Relaxed surfaces of CoPt8 (I4/mmm)

Miller indices refer to the conventional cell with roughly a = 8.4 Å, c = 3.9 Å. A slab's termination, or an adsorbate's site, needn't be the most stable one. Unless it was free, the lattice is the bulk crystal's, which may come from another functional.

A (301) slab (4 Co and 32 Pt atoms, net moment 15.5 μB), relaxed in RPBE:
36
Lattice="8.3928 0 0 4.1765 7.2798 0 0 0 21.1381" pbc="T T F"
Pt 8.337 3.224 7.113
Pt 6.945 5.627 7.113
Pt 1.399 0.81 7.166
Pt 4.155 0.826 7.156
Pt 6.967 0.818 7.167
Pt 2.784 3.193 7.156
Co 5.577 3.23 7.223
Pt 4.176 5.636 7.167
Pt 9.75 5.647 7.154
Co 2.786 1.614 9.414
Pt 5.539 1.624 9.387
Pt 4.165 3.996 9.387
Pt 6.961 4.032 9.388
Pt 8.417 1.593 9.468
Pt 9.79 4.011 9.463
Pt 5.57 6.508 9.468
Pt 8.351 6.496 9.463
Pt 11.178 6.474 9.506
Pt 4.176 2.418 11.632
Pt 2.76 0.02 11.67
Pt 1.39 2.384 11.67
Pt 7.003 2.396 11.675
Pt 5.563 4.882 11.675
Pt 8.393 4.861 11.75
Co 12.568 7.279 11.724
Pt 11.189 4.896 11.751
Pt 9.815 7.269 11.751
Co 9.776 5.662 13.915
Pt 1.385 0.802 13.972
Pt 4.21 0.795 13.971
Pt 7.023 0.787 13.982
Pt 5.604 3.246 13.984
Pt 2.785 3.256 13.971
Pt 8.408 3.265 14.025
Pt 4.177 5.7 13.982
Pt 7.017 5.669 14.025

A (301) slab with O added as an adsorbate (4 Co, 1 O and 32 Pt atoms, net moment 15.1 μB), relaxed in RPBE with the first 18 atoms held:
37
Lattice="8.3928 0 0 4.1765 7.2798 0 0 0 21.1381" pbc="T T F"
Pt 1.399 0.81 5.916
Pt 4.155 0.826 5.906
Pt 6.967 0.818 5.917
Pt 2.784 3.193 5.906
Pt 8.337 3.224 5.863
Pt 4.176 5.636 5.917
Pt 6.945 5.627 5.863
Pt 9.75 5.647 5.904
Co 5.577 3.23 5.973
Pt 5.539 1.624 8.137
Pt 4.165 3.996 8.137
Pt 6.961 4.032 8.138
Co 2.786 1.614 8.164
Pt 8.417 1.593 8.218
Pt 9.79 4.011 8.213
Pt 5.57 6.508 8.218
Pt 8.351 6.496 8.213
Pt 11.178 6.474 8.256
Pt 2.769 0.024 10.426
Pt 1.396 2.39 10.411
Pt 4.181 2.41 10.413
Pt 7 2.408 10.419
Pt 5.577 4.897 10.45
Co 8.395 0.006 10.463
Pt 8.395 4.872 10.511
Pt 11.183 4.902 10.504
Pt 9.81 7.269 10.511
Pt 1.366 0.821 12.71
Pt 7.044 0.809 12.709
Pt 2.772 3.272 12.727
Pt 5.583 3.26 12.745
Pt 4.161 5.709 12.739
Pt 4.22 0.904 12.794
Pt 8.398 3.242 12.754
Pt 6.915 5.626 12.848
Co 9.874 5.626 12.778
O 8.529 6.409 13.838

A (301) slab with O added as an adsorbate (4 Co, 1 O and 32 Pt atoms, net moment 15.1 μB), relaxed in RPBE with the first 18 atoms held:
37
Lattice="8.3928 0 0 4.1765 7.2798 0 0 0 21.1381" pbc="T T F"
Pt 1.399 0.81 5.916
Pt 4.155 0.826 5.906
Pt 6.967 0.818 5.917
Pt 2.784 3.193 5.906
Pt 8.337 3.224 5.863
Pt 4.176 5.636 5.917
Pt 6.945 5.627 5.863
Pt 9.75 5.647 5.904
Co 5.577 3.23 5.973
Pt 5.539 1.624 8.137
Pt 4.165 3.996 8.137
Pt 6.961 4.032 8.138
Co 2.786 1.614 8.164
Pt 8.417 1.593 8.218
Pt 9.79 4.011 8.213
Pt 5.57 6.508 8.218
Pt 8.351 6.496 8.213
Pt 11.178 6.474 8.256
Pt 2.763 0.018 10.425
Pt 1.39 2.388 10.425
Pt 4.181 2.422 10.365
Pt 7.017 2.401 10.444
Pt 5.574 4.891 10.444
Pt 8.388 4.858 10.52
Pt 11.177 4.896 10.506
Pt 9.809 7.259 10.506
Co 12.564 7.277 10.457
Pt 1.371 0.794 12.718
Pt 4.194 0.822 12.709
Pt 7.015 0.783 12.734
Pt 2.8 3.229 12.709
Pt 5.563 3.222 12.733
Pt 4.17 5.695 12.734
Co 9.861 5.711 12.779
Pt 8.377 3.18 12.878
Pt 6.927 5.684 12.878
O 8.581 4.97 13.91

A (301) slab with CO added as an adsorbate (1 C, 4 Co, 1 O and 32 Pt atoms, net moment 15.3 μB), relaxed in RPBE with the first 18 atoms held:
38
Lattice="8.3928 0 0 4.1765 7.2798 0 0 0 21.1381" pbc="T T F"
Pt 1.399 0.81 5.916
Pt 4.155 0.826 5.906
Pt 6.967 0.818 5.917
Pt 2.784 3.193 5.906
Pt 8.337 3.224 5.863
Pt 4.176 5.636 5.917
Pt 6.945 5.627 5.863
Pt 9.75 5.647 5.904
Co 5.577 3.23 5.973
Pt 5.539 1.624 8.137
Pt 4.165 3.996 8.137
Pt 6.961 4.032 8.138
Co 2.786 1.614 8.164
Pt 8.417 1.593 8.218
Pt 9.79 4.011 8.213
Pt 5.57 6.508 8.218
Pt 8.351 6.496 8.213
Pt 11.178 6.474 8.256
Pt 4.176 2.419 10.377
Pt 7.014 2.406 10.445
Pt 5.577 4.887 10.445
Co 0.005 0.003 10.471
Pt 2.761 0.001 10.458
Pt 1.375 2.395 10.458
Pt 8.396 4.863 10.511
Pt 11.192 4.892 10.493
Pt 9.813 7.274 10.493
Pt 1.395 0.808 12.737
Pt 4.221 0.807 12.728
Pt 7.03 0.785 12.73
Pt 5.566 3.224 12.727
Pt 2.801 3.26 12.728
Pt 4.179 5.707 12.73
Co 9.874 5.719 12.653
Pt 8.434 3.267 12.92
Pt 7.031 5.69 12.92
C 7.77 4.5 14.368
O 7.805 4.521 15.549

A (301) slab with CO added as an adsorbate (1 C, 4 Co, 1 O and 32 Pt atoms, net moment 15.5 μB), relaxed in RPBE with the first 18 atoms held:
38
Lattice="8.3928 0 0 4.1765 7.2798 0 0 0 21.1381" pbc="T T F"
Pt 1.399 0.81 5.916
Pt 4.155 0.826 5.906
Pt 6.967 0.818 5.917
Pt 2.784 3.193 5.906
Pt 8.337 3.224 5.863
Pt 4.176 5.636 5.917
Pt 6.945 5.627 5.863
Pt 9.75 5.647 5.904
Co 5.577 3.23 5.973
Pt 5.539 1.624 8.137
Pt 4.165 3.996 8.137
Pt 6.961 4.032 8.138
Co 2.786 1.614 8.164
Pt 8.417 1.593 8.218
Pt 9.79 4.011 8.213
Pt 5.57 6.508 8.218
Pt 8.351 6.496 8.213
Pt 11.178 6.474 8.256
Pt 2.765 0.029 10.434
Pt 1.392 2.396 10.418
Pt 4.19 2.406 10.422
Pt 7.003 2.402 10.434
Co 8.387 0.006 10.469
Pt 5.587 4.898 10.462
Pt 8.384 4.877 10.513
Pt 11.192 4.899 10.479
Pt 9.797 7.273 10.515
Pt 1.339 0.836 12.704
Pt 7.013 0.794 12.734
Pt 2.782 3.274 12.72
Co 9.854 5.625 12.657
Pt 4.162 5.712 12.728
Pt 5.605 3.259 12.751
Pt 8.409 3.284 12.773
Pt 4.208 0.824 12.875
Pt 6.996 5.682 12.935
C 7.837 6.832 14.358
O 7.939 6.811 15.534

A (301) slab with CO added as an adsorbate (1 C, 4 Co, 1 O and 32 Pt atoms, net moment 13.7 μB), relaxed in RPBE with the first 18 atoms held:
38
Lattice="8.3928 0 0 4.1765 7.2798 0 0 0 21.1381" pbc="T T F"
Pt 1.399 0.81 5.916
Pt 4.155 0.826 5.906
Pt 6.967 0.818 5.917
Pt 2.784 3.193 5.906
Pt 8.337 3.224 5.863
Pt 4.176 5.636 5.917
Pt 6.945 5.627 5.863
Pt 9.75 5.647 5.904
Co 5.577 3.23 5.973
Pt 5.539 1.624 8.137
Pt 4.165 3.996 8.137
Pt 6.961 4.032 8.138
Co 2.786 1.614 8.164
Pt 8.417 1.593 8.218
Pt 9.79 4.011 8.213
Pt 5.57 6.508 8.218
Pt 8.351 6.496 8.213
Pt 11.178 6.474 8.256
Pt 2.762 0.022 10.416
Pt 1.393 2.385 10.416
Pt 4.18 2.421 10.387
Pt 7.006 2.398 10.432
Pt 5.566 4.884 10.432
Co 0.002 0.001 10.472
Pt 8.406 4.868 10.511
Pt 11.183 4.903 10.511
Pt 9.818 7.259 10.512
Pt 1.388 0.804 12.715
Pt 4.207 0.81 12.717
Pt 7.029 0.796 12.731
Pt 2.796 3.246 12.717
Pt 5.605 3.246 12.74
Pt 4.188 5.701 12.731
Pt 8.405 3.256 12.773
Pt 7.008 5.67 12.772
Co 9.789 5.669 12.818
C 9.761 5.648 14.559
O 9.75 5.638 15.717
